Relaxed structures from a DFT study of F on O's site in amorphous Ga2O3

They can include metastable forms and reference structures, such as a clean host or a free molecule. Learned potentials proposed many of the starting structures, and made any amorphous part.

A periodic cell (FGa72O107, charge +1), relaxed in r2SCAN:
180
Lattice="12.8044 0 0 0 12.8044 0 0 0 12.8044" pbc="T T T"
O 0.139 11.808 0.04
O 8.535 9.353 0.052
Ga 8.032 1.915 0.228
O 10.266 12.159 0.216
O 6.256 1.364 0.266
Ga 2.891 7.64 0.311
O 11.53 2.158 0.386
O 5.332 11.124 0.442
Ga 1.86 12.66 0.477
Ga 11.706 0.33 0.784
O 3.702 2.489 0.821
O 4.351 6.386 0.825
O 11.789 8.867 0.754
Ga 8.741 11.151 0.772
Ga 9.943 8.633 1.071
O 4.02 8.936 1.09
Ga 7.286 5.052 1.163
O 2.421 10.982 1.244
Ga 12.579 7.282 1.32
O 1.572 7.442 1.537
Ga 5.337 2.305 1.639
O 0.978 3.369 1.735
O 6.875 6.72 1.818
O 8.517 1.7 2.002
O 5.913 4.072 1.992
Ga 5.132 7.661 1.978
O 7.44 11.79 2.036
O 2.001 0.71 2.115
O 9.685 10.208 2.163
Ga 5.919 10.771 2.165
O 11.726 5.824 2.315
O 8.866 4.701 2.35
Ga 2.448 2.472 2.522
O 12.121 0.28 2.592
O 6.345 9.048 2.633
O 9.506 7.652 2.725
Ga 0.322 4.675 2.785
Ga 2.949 10.601 2.91
Ga 7.694 7.837 2.997
O 5.738 1.223 3.074
Ga 10.064 5.937 3.118
Ga 7.586 0.48 3.214
Ga 9.015 3.059 3.156
Ga 4.711 4.89 3.218
O 4.585 11.404 3.293
O 3.57 3.548 3.402
O 12.725 8.247 3.405
O 1.61 5.805 3.506
Ga 1.673 7.666 3.455
O 4.65 6.742 3.612
Ga 0.939 0.278 3.678
O 3.023 8.918 3.718
O 9.371 12.611 3.802
Ga 9.568 10.764 3.871
Ga 10.953 0.714 3.96
O 10.5 2.507 4.143
O 1.76 11.437 4.092
O 1.879 1.709 4.412
O 0.178 3.853 4.391
O 7.81 2.389 4.476
Ga 4.979 12.796 4.512
O 7.454 7.246 4.741
O 5.8 4.451 4.775
O 10.046 5.223 4.796
Ga 12.162 9.148 4.846
O 6.798 12.475 4.756
O 10.981 10.566 5.027
O 12.334 0.271 5.112
Ga 3.976 8.034 5.134
O 8.234 10.145 5.059
Ga 6.07 2.713 5.319
Ga 1.231 5.53 5.297
Ga 11.508 3.785 5.49
O 5.529 9.25 5.532
O 4.762 1.492 5.625
Ga 6.303 5.991 5.574
O 2.077 7.243 5.575
Ga 7.279 8.755 5.829
Ga 2.102 10.87 5.819
Ga 1.599 2.641 5.961
O 10.861 8.242 5.962
O 0.726 9.538 6.001
Ga 8.736 2.115 6.1
O 12.374 5.546 6.117
Ga 7.741 11.703 6.139
O 3.931 11.896 6.083
O 2.237 4.409 6.325
O 4.865 6.822 6.345
Ga 9.171 5.137 6.413
O 8.927 0.365 6.497
O 3.188 9.435 6.53
O 9.907 3.426 6.622
O 12.649 2.769 6.705
Ga 12.348 12.423 6.808
O 7.139 2.712 6.929
O 7.513 5.63 6.921
Ga 10.459 9.82 6.922
Ga 4.855 10.289 6.938
Ga 11.545 6.884 6.97
O 1.335 11.994 7.106
Ga 3.959 0.651 7.246
Ga 1.656 8.339 7.226
O 2.583 1.891 7.404
O 6.316 11.381 7.355
O 7.77 8.306 7.547
O 8.953 10.878 7.51
O 11.744 10.92 7.669
O 10.169 5.958 7.767
O 11.214 0.676 7.875
Ga 2.566 5.174 7.985
O 12.803 7.664 8.02
Ga 4.639 7.327 8.105
O 2.831 6.982 8.22
Ga 9.549 12.637 8.249
O 5.383 0.92 8.428
Ga 12.032 2.276 8.367
O 3.948 4.027 8.472
O 5.043 9.055 8.504
Ga 6.827 2.041 8.617
Ga 7.612 6.692 8.635
O 10.387 9.125 8.768
Ga 1.746 11.299 8.82
O 1.785 9.429 8.94
O 3.258 12.334 8.911
O 7.961 0.574 9.045
Ga 8.503 9.447 8.967
Ga 2.352 2.699 9.107
O 5.775 6.262 9.124
Ga 6.511 12.132 9.098
O 10.805 3.223 9.331
O 1.464 4.412 9.265
Ga 10.133 4.893 9.326
O 0.721 1.762 9.359
O 8.339 5.182 9.46
Ga 11.474 10.693 9.526
Ga 5.247 4.482 9.609
Ga 12.373 7.938 9.788
O 7.093 10.437 9.803
O 6.645 3.306 9.946
O 0.339 11.733 9.932
O 9.938 11.682 9.883
O 8.24 7.874 10.013
F 11.115 6.451 10.173
Ga 5.601 9.408 10.305
Ga 3.817 0.288 10.5
O 3.441 2.134 10.546
O 1 7.034 10.466
Ga 2.443 8.533 10.483
Ga 0.276 0.593 10.735
O 5.551 12.508 10.678
O 11.307 0.949 10.831
O 12.036 9.443 10.809
O 3.919 9.866 10.872
Ga 0.905 5.223 10.962
Ga 7.834 4.435 11.117
Ga 9.654 0.006 11.344
Ga 10.818 2.715 11.368
O 12.356 3.901 11.419
O 9.826 4.481 11.376
O 4.731 4.674 11.369
O 3.426 7.191 11.356
O 9.091 1.791 11.566
O 6.056 8.189 11.618
Ga 5.146 6.488 11.91
Ga 7.921 7.788 11.852
O 3.08 12.24 11.947
Ga 3.535 3.384 12.022
O 1.941 4.241 12.148
O 7.081 5.955 12.052
O 1.761 9.21 12.143
O 7.991 12.146 12.139
O 1.148 1.324 12.212
Ga 10.77 5.842 12.159
Ga 0.087 9.967 12.446
Ga 6.218 12.449 12.372
O 12.451 6.2 12.608
Ga 3.623 10.454 12.647
Ga 0.475 2.998 12.786
O 7.695 3.686 12.801
O 9.56 7.054 12.766

A periodic cell (FGa72O107, charge +1), relaxed in HSE06:
180
Lattice="12.8044 0 0 0 12.8044 0 0 0 12.8044" pbc="T T T"
O 8.539 9.348 0.056
O 0.139 11.783 0.068
Ga 8.039 1.934 0.242
O 10.268 12.155 0.218
O 6.275 1.365 0.277
Ga 2.893 7.652 0.308
O 11.541 2.137 0.386
O 5.353 11.138 0.452
Ga 1.857 12.646 0.478
O 11.784 8.845 0.739
Ga 11.71 0.315 0.792
O 3.714 2.485 0.809
O 4.348 6.396 0.817
Ga 8.748 11.141 0.772
Ga 9.94 8.627 1.071
O 4.027 8.936 1.087
Ga 7.286 5.044 1.174
Ga 12.581 7.261 1.284
O 2.445 10.984 1.255
O 1.566 7.428 1.525
Ga 5.335 2.3 1.645
O 0.979 3.379 1.731
O 6.865 6.705 1.823
O 8.513 1.707 2.016
O 5.919 4.062 2.001
Ga 5.126 7.655 1.981
O 7.455 11.774 2.044
O 1.986 0.713 2.109
O 9.688 10.199 2.166
Ga 5.929 10.766 2.171
O 11.736 5.832 2.312
O 8.871 4.693 2.359
Ga 2.438 2.47 2.516
O 12.117 0.281 2.601
O 6.348 9.037 2.62
O 9.492 7.635 2.708
Ga 0.327 4.682 2.784
Ga 2.956 10.606 2.924
Ga 7.685 7.821 2.992
O 5.744 1.199 3.059
Ga 10.073 5.933 3.11
Ga 7.589 0.47 3.206
Ga 9.011 3.057 3.174
Ga 4.717 4.881 3.225
O 4.598 11.396 3.301
O 3.585 3.531 3.373
Ga 1.662 7.673 3.439
O 12.731 8.271 3.414
O 1.601 5.817 3.513
O 4.643 6.732 3.604
Ga 0.935 0.278 3.679
O 3.018 8.913 3.71
O 9.376 12.609 3.806
Ga 9.564 10.763 3.87
Ga 10.953 0.714 3.969
O 1.777 11.449 4.104
O 10.495 2.502 4.153
O 1.852 1.726 4.4
O 0.164 3.878 4.391
O 7.802 2.412 4.493
Ga 4.996 12.799 4.508
O 7.44 7.255 4.738
O 5.788 4.455 4.793
O 10.056 5.234 4.791
O 6.808 12.483 4.756
Ga 12.165 9.15 4.861
O 10.967 10.552 5.029
O 12.332 0.253 5.115
Ga 3.961 8.033 5.134
O 8.228 10.152 5.059
Ga 6.072 2.724 5.344
Ga 1.224 5.543 5.301
Ga 11.505 3.797 5.494
O 5.518 9.25 5.533
O 4.773 1.49 5.62
Ga 6.303 5.998 5.578
O 2.079 7.249 5.579
Ga 7.268 8.765 5.82
Ga 2.1 10.874 5.83
Ga 1.591 2.648 5.958
O 10.876 8.248 5.984
O 0.731 9.54 6.011
Ga 8.728 2.13 6.108
O 12.376 5.559 6.129
Ga 7.741 11.714 6.142
O 3.933 11.9 6.092
O 2.224 4.412 6.321
O 4.869 6.834 6.338
Ga 9.184 5.157 6.405
O 8.914 0.386 6.506
O 3.187 9.44 6.531
O 9.901 3.442 6.612
O 12.644 2.773 6.7
Ga 12.345 12.418 6.814
O 7.135 2.718 6.945
O 7.527 5.644 6.909
Ga 10.447 9.831 6.92
Ga 4.854 10.291 6.935
Ga 11.555 6.893 6.991
O 1.329 11.985 7.118
Ga 3.962 0.653 7.243
Ga 1.663 8.339 7.23
O 2.587 1.893 7.392
O 6.312 11.383 7.354
O 7.75 8.312 7.537
O 8.946 10.899 7.498
O 11.735 10.92 7.67
O 10.178 5.957 7.767
O 11.21 0.676 7.868
Ga 2.571 5.161 7.981
O 0.004 7.677 8.04
Ga 4.634 7.33 8.096
O 2.833 6.968 8.205
Ga 9.544 12.643 8.25
O 5.381 0.918 8.424
Ga 12.028 2.275 8.359
O 3.953 4.027 8.469
O 5.026 9.055 8.509
Ga 6.819 2.042 8.627
Ga 7.607 6.697 8.629
O 10.346 9.154 8.758
Ga 1.737 11.299 8.831
O 3.241 12.343 8.926
O 7.952 0.578 9.044
O 1.806 9.427 8.955
Ga 8.48 9.452 8.951
Ga 2.35 2.683 9.101
O 5.773 6.263 9.102
Ga 6.506 12.138 9.095
O 0.716 1.75 9.342
O 10.813 3.229 9.322
O 1.474 4.391 9.256
Ga 10.129 4.887 9.317
O 8.344 5.198 9.462
Ga 11.451 10.671 9.518
Ga 5.245 4.493 9.605
Ga 12.433 7.91 9.819
O 7.078 10.44 9.79
O 6.648 3.325 9.937
O 0.328 11.724 9.939
O 9.942 11.699 9.882
O 8.221 7.883 10.002
F 11.121 6.454 10.163
Ga 5.601 9.405 10.302
Ga 3.816 0.284 10.51
O 3.436 2.128 10.541
O 1.032 6.99 10.482
Ga 2.474 8.563 10.5
Ga 0.263 0.592 10.718
O 5.556 12.526 10.68
O 11.302 0.953 10.829
O 12.046 9.425 10.791
O 3.932 9.881 10.894
Ga 0.908 5.182 10.953
Ga 7.832 4.45 11.114
Ga 9.656 0.004 11.353
Ga 10.822 2.709 11.371
O 12.365 3.871 11.416
O 9.83 4.478 11.362
O 4.719 4.682 11.358
O 3.444 7.217 11.357
O 9.1 1.786 11.591
O 6.061 8.188 11.609
Ga 7.92 7.794 11.841
Ga 5.147 6.492 11.914
Ga 3.541 3.378 12.015
O 7.075 5.957 12.047
O 3.096 12.244 11.964
O 1.94 4.211 12.14
Ga 10.749 5.853 12.135
O 1.75 9.198 12.146
O 7.998 12.131 12.14
O 1.136 1.297 12.203
Ga 0.08 9.957 12.44
Ga 6.234 12.458 12.369
O 12.428 6.177 12.593
O 9.55 7.058 12.749
Ga 3.654 10.47 12.668
Ga 0.477 2.974 12.787
O 7.706 3.7 12.799

A periodic cell (FGa72O107, charge -1), relaxed in r2SCAN:
180
Lattice="12.8044 0 0 0 12.8044 0 0 0 12.8044" pbc="T T T"
O 8.555 9.364 0.079
O 0.118 11.744 0.133
O 6.268 1.396 0.292
Ga 8.034 1.953 0.254
Ga 2.899 7.595 0.271
O 10.246 12.18 0.269
O 11.514 2.193 0.437
O 5.318 11.138 0.475
Ga 1.836 12.601 0.504
O 3.682 2.454 0.714
O 11.807 8.669 0.669
Ga 11.701 0.358 0.789
O 4.363 6.346 0.787
Ga 8.758 11.13 0.802
Ga 12.555 6.988 0.953
Ga 7.354 5.066 1.102
Ga 9.963 8.589 1.068
O 3.99 8.883 1.114
O 2.434 10.938 1.277
O 1.502 7.254 1.413
Ga 5.263 2.325 1.673
O 0.999 3.387 1.751
O 6.905 6.725 1.757
O 6.001 4.059 1.937
O 8.509 1.702 2.034
Ga 5.139 7.615 1.961
O 2.02 0.667 2.134
O 7.461 11.741 2.071
O 9.761 10.187 2.173
Ga 5.914 10.756 2.186
O 11.805 5.83 2.309
O 8.871 4.7 2.37
Ga 2.445 2.437 2.464
O 12.127 0.321 2.613
O 6.339 9.023 2.611
O 9.513 7.633 2.709
Ga 0.363 4.678 2.842
O 5.72 1.12 3.009
Ga 10.114 5.926 3.049
Ga 7.701 7.825 2.97
Ga 2.944 10.568 2.951
Ga 7.581 0.462 3.207
Ga 8.985 3.068 3.191
O 3.805 3.348 3.201
Ga 4.789 4.847 3.166
Ga 1.57 7.673 3.272
O 4.586 11.348 3.345
O 12.723 8.366 3.45
O 1.629 5.841 3.594
O 4.708 6.666 3.587
Ga 0.942 0.283 3.701
O 2.967 8.834 3.699
O 9.383 12.597 3.814
Ga 9.609 10.748 3.882
Ga 10.954 0.721 3.991
O 1.775 11.44 4.129
O 10.441 2.491 4.227
O 1.86 1.757 4.397
O 0.149 3.866 4.437
Ga 4.989 0.011 4.504
O 7.767 2.433 4.51
O 10.069 5.255 4.749
O 7.444 7.265 4.716
O 5.766 4.456 4.786
O 6.803 12.482 4.76
Ga 12.194 9.16 4.943
O 8.239 10.157 5.044
O 12.353 0.269 5.134
O 10.992 10.585 5.083
Ga 3.834 8.083 5.236
Ga 6.074 2.771 5.438
Ga 1.212 5.636 5.398
Ga 11.484 3.874 5.543
Ga 6.21 6.056 5.516
O 5.52 9.264 5.526
O 4.783 1.515 5.629
O 2.044 7.275 5.77
Ga 7.271 8.775 5.811
Ga 2.115 10.894 5.869
Ga 1.532 2.68 5.953
O 10.889 8.248 6.024
Ga 8.763 2.179 6.104
O 0.741 9.581 6.096
Ga 7.758 11.731 6.139
O 3.939 11.933 6.093
O 12.338 5.611 6.154
O 2.224 4.417 6.306
Ga 9.121 5.263 6.328
O 4.803 6.866 6.354
O 8.899 0.429 6.518
O 3.205 9.469 6.543
O 9.875 3.549 6.629
O 12.603 2.805 6.749
O 7.443 5.676 6.848
Ga 12.346 12.344 6.811
Ga 4.88 10.297 6.947
O 7.171 2.747 6.986
Ga 10.437 9.81 6.97
Ga 11.543 6.91 7.128
O 1.345 12.017 7.146
Ga 3.98 0.683 7.248
O 2.588 1.92 7.377
Ga 1.576 8.345 7.363
O 6.324 11.4 7.36
O 7.766 8.336 7.532
O 8.947 10.925 7.49
O 10.033 6.064 7.735
O 11.771 10.858 7.711
O 11.202 0.598 7.836
Ga 2.77 5.105 7.954
Ga 4.644 7.335 8.15
O 4.304 4.126 8.171
O 12.714 7.777 8.191
O 2.854 6.939 8.323
Ga 9.531 12.642 8.268
O 5.407 0.933 8.426
Ga 11.935 2.217 8.368
O 5.061 9.071 8.509
Ga 7.665 6.695 8.603
Ga 6.858 2.051 8.661
O 10.288 9.164 8.799
O 1.882 9.445 8.947
Ga 1.76 11.303 8.862
O 3.26 12.365 8.929
Ga 8.446 9.463 8.987
O 7.955 0.562 9.083
Ga 2.236 2.556 9.101
Ga 6.49 12.147 9.115
Ga 10.181 4.739 9.175
F 12.019 5.214 9.175
O 5.831 6.335 9.172
O 0.648 1.633 9.286
O 10.521 2.931 9.261
O 1.758 4.331 9.292
O 8.353 5.143 9.354
Ga 5.341 4.507 9.559
Ga 11.468 10.64 9.556
O 7.058 10.452 9.823
O 9.936 11.679 9.896
O 6.688 3.295 10.003
Ga 12.044 7.681 10.016
O 8.204 7.88 10.024
O 0.363 11.71 9.982
Ga 5.572 9.402 10.332
Ga 3.804 0.272 10.543
O 3.395 2.11 10.501
O 0.94 6.993 10.537
Ga 2.302 8.41 10.469
O 5.552 12.554 10.711
Ga 0.253 0.572 10.763
Ga 0.768 5.103 10.833
O 12.062 9.453 10.828
O 11.299 0.881 10.941
O 3.914 9.877 10.895
Ga 7.952 4.457 11.06
O 12.484 3.526 11.166
O 9.931 4.567 11.19
Ga 10.792 2.709 11.337
O 4.67 4.673 11.272
O 3.45 7.201 11.327
Ga 9.635 12.786 11.372
Ga 10.702 6.304 11.54
O 9.085 1.771 11.593
O 6.049 8.202 11.669
Ga 5.151 6.46 11.856
Ga 7.9 7.793 11.871
Ga 3.467 3.409 11.952
O 7.06 5.92 11.987
O 3.065 12.214 11.975
O 1.872 4.255 12.144
O 1.763 9.166 12.164
O 7.978 12.11 12.162
O 1.118 1.264 12.264
O 12.278 5.797 12.434
Ga 0.078 9.924 12.445
Ga 6.219 12.472 12.41
Ga 3.623 10.417 12.657
Ga 0.449 2.988 12.777
O 7.884 3.734 12.773
O 9.485 7.025 12.759

A periodic cell (FGa72O107, charge -1), relaxed in HSE06:
180
Lattice="12.8044 0 0 0 12.8044 0 0 0 12.8044" pbc="T T T"
O 8.556 9.357 0.078
O 0.123 11.73 0.149
O 6.279 1.388 0.302
Ga 8.033 1.964 0.263
Ga 2.903 7.611 0.272
O 10.252 12.167 0.271
O 11.533 2.167 0.44
O 5.336 11.142 0.479
Ga 1.839 12.594 0.501
O 3.694 2.452 0.701
O 11.802 8.666 0.669
Ga 11.706 0.339 0.8
O 4.362 6.357 0.775
Ga 8.762 11.118 0.8
Ga 12.562 6.993 0.956
Ga 7.354 5.057 1.105
Ga 9.958 8.58 1.063
O 3.999 8.884 1.117
O 2.457 10.943 1.283
O 1.507 7.259 1.416
Ga 5.258 2.32 1.679
O 1.007 3.4 1.749
O 6.904 6.712 1.755
O 6.008 4.048 1.941
O 8.505 1.703 2.041
Ga 5.138 7.603 1.961
O 2.005 0.672 2.128
O 7.469 11.726 2.073
O 9.748 10.171 2.178
Ga 5.922 10.745 2.186
O 11.809 5.832 2.307
O 8.88 4.686 2.367
Ga 2.437 2.435 2.464
O 12.125 0.31 2.623
O 6.343 9.011 2.599
O 9.501 7.613 2.693
Ga 0.365 4.683 2.843
O 5.729 1.109 3.005
Ga 10.117 5.915 3.041
Ga 7.696 7.809 2.965
Ga 2.956 10.571 2.959
Ga 7.583 0.449 3.195
Ga 8.986 3.06 3.199
O 3.824 3.324 3.172
Ga 4.8 4.829 3.168
Ga 1.573 7.677 3.27
O 4.599 11.344 3.347
O 12.737 8.379 3.462
O 1.617 5.851 3.602
O 4.712 6.641 3.567
Ga 0.941 0.281 3.702
O 2.97 8.834 3.704
O 9.387 12.593 3.812
Ga 9.603 10.745 3.882
Ga 10.956 0.715 3.997
O 1.795 11.45 4.136
O 10.445 2.484 4.22
O 1.84 1.77 4.39
O 0.141 3.878 4.435
Ga 5.006 0.009 4.503
O 7.769 2.453 4.522
O 10.067 5.256 4.744
O 7.426 7.275 4.712
O 5.753 4.454 4.8
O 6.815 12.49 4.76
Ga 12.196 9.163 4.952
O 8.234 10.162 5.05
O 12.352 0.25 5.137
O 10.98 10.57 5.081
Ga 3.817 8.104 5.256
Ga 6.077 2.773 5.446
Ga 1.207 5.647 5.403
Ga 11.482 3.878 5.539
Ga 6.204 6.059 5.512
O 5.513 9.272 5.535
O 4.793 1.511 5.625
O 2.039 7.283 5.78
Ga 7.261 8.781 5.805
Ga 2.113 10.9 5.877
Ga 1.525 2.687 5.952
O 10.901 8.255 6.039
Ga 8.753 2.181 6.111
O 12.333 5.616 6.15
O 0.744 9.586 6.1
Ga 7.76 11.737 6.143
O 3.943 11.938 6.102
O 2.206 4.423 6.313
Ga 9.127 5.264 6.325
O 4.804 6.883 6.343
O 8.895 0.436 6.524
O 3.203 9.481 6.549
O 9.871 3.548 6.613
O 12.597 2.805 6.741
O 7.451 5.684 6.831
Ga 12.347 12.346 6.82
O 7.165 2.742 6.993
Ga 10.434 9.817 6.971
Ga 4.88 10.305 6.951
Ga 11.544 6.908 7.131
Ga 3.982 0.688 7.245
O 1.341 12.009 7.157
O 2.587 1.921 7.373
Ga 1.57 8.35 7.371
O 6.325 11.406 7.361
O 7.759 8.337 7.523
O 8.946 10.933 7.487
O 10.038 6.055 7.729
O 11.762 10.865 7.713
O 11.199 0.6 7.834
Ga 2.76 5.104 7.961
Ga 4.641 7.339 8.14
O 4.294 4.136 8.176
O 12.714 7.774 8.194
O 2.858 6.935 8.314
Ga 9.529 12.643 8.269
O 5.402 0.932 8.426
Ga 11.93 2.219 8.36
O 5.05 9.073 8.509
Ga 7.662 6.697 8.595
Ga 6.848 2.05 8.665
O 10.273 9.181 8.797
Ga 1.757 11.301 8.872
O 3.249 12.37 8.942
O 1.887 9.444 8.956
Ga 8.433 9.46 8.976
O 7.949 0.566 9.076
Ga 2.234 2.552 9.099
O 5.831 6.335 9.148
Ga 6.492 12.149 9.115
Ga 10.181 4.743 9.177
F 12.015 5.214 9.177
O 0.639 1.645 9.284
O 10.528 2.94 9.257
O 1.754 4.323 9.293
O 8.36 5.157 9.354
Ga 5.339 4.518 9.553
Ga 11.455 10.637 9.556
O 7.048 10.45 9.811
O 9.941 11.695 9.897
O 6.69 3.313 9.986
Ga 12.055 7.674 10.019
O 8.198 7.883 10.012
O 0.358 11.715 9.981
Ga 5.564 9.4 10.328
Ga 3.807 0.271 10.547
O 3.393 2.106 10.495
O 0.945 6.982 10.532
Ga 2.291 8.41 10.48
O 5.559 12.564 10.711
Ga 0.245 0.577 10.753
Ga 0.77 5.095 10.841
O 12.067 9.454 10.821
O 11.296 0.886 10.939
O 3.919 9.882 10.913
Ga 7.951 4.47 11.056
O 12.474 3.533 11.188
O 9.927 4.566 11.186
Ga 10.793 2.706 11.336
O 4.662 4.681 11.261
O 3.451 7.217 11.33
Ga 9.642 12.785 11.384
Ga 10.706 6.296 11.543
O 9.096 1.765 11.618
O 6.053 8.194 11.649
Ga 3.472 3.406 11.944
Ga 5.148 6.463 11.855
Ga 7.901 7.792 11.857
O 7.056 5.921 11.981
O 3.082 12.221 11.989
O 1.872 4.232 12.134
O 1.751 9.157 12.169
O 7.987 12.102 12.166
O 1.118 1.249 12.252
O 12.283 5.812 12.436
Ga 0.072 9.918 12.444
Ga 6.232 12.474 12.407
O 9.484 7.03 12.74
Ga 3.647 10.429 12.668
Ga 0.454 2.969 12.778
O 7.879 3.739 12.764
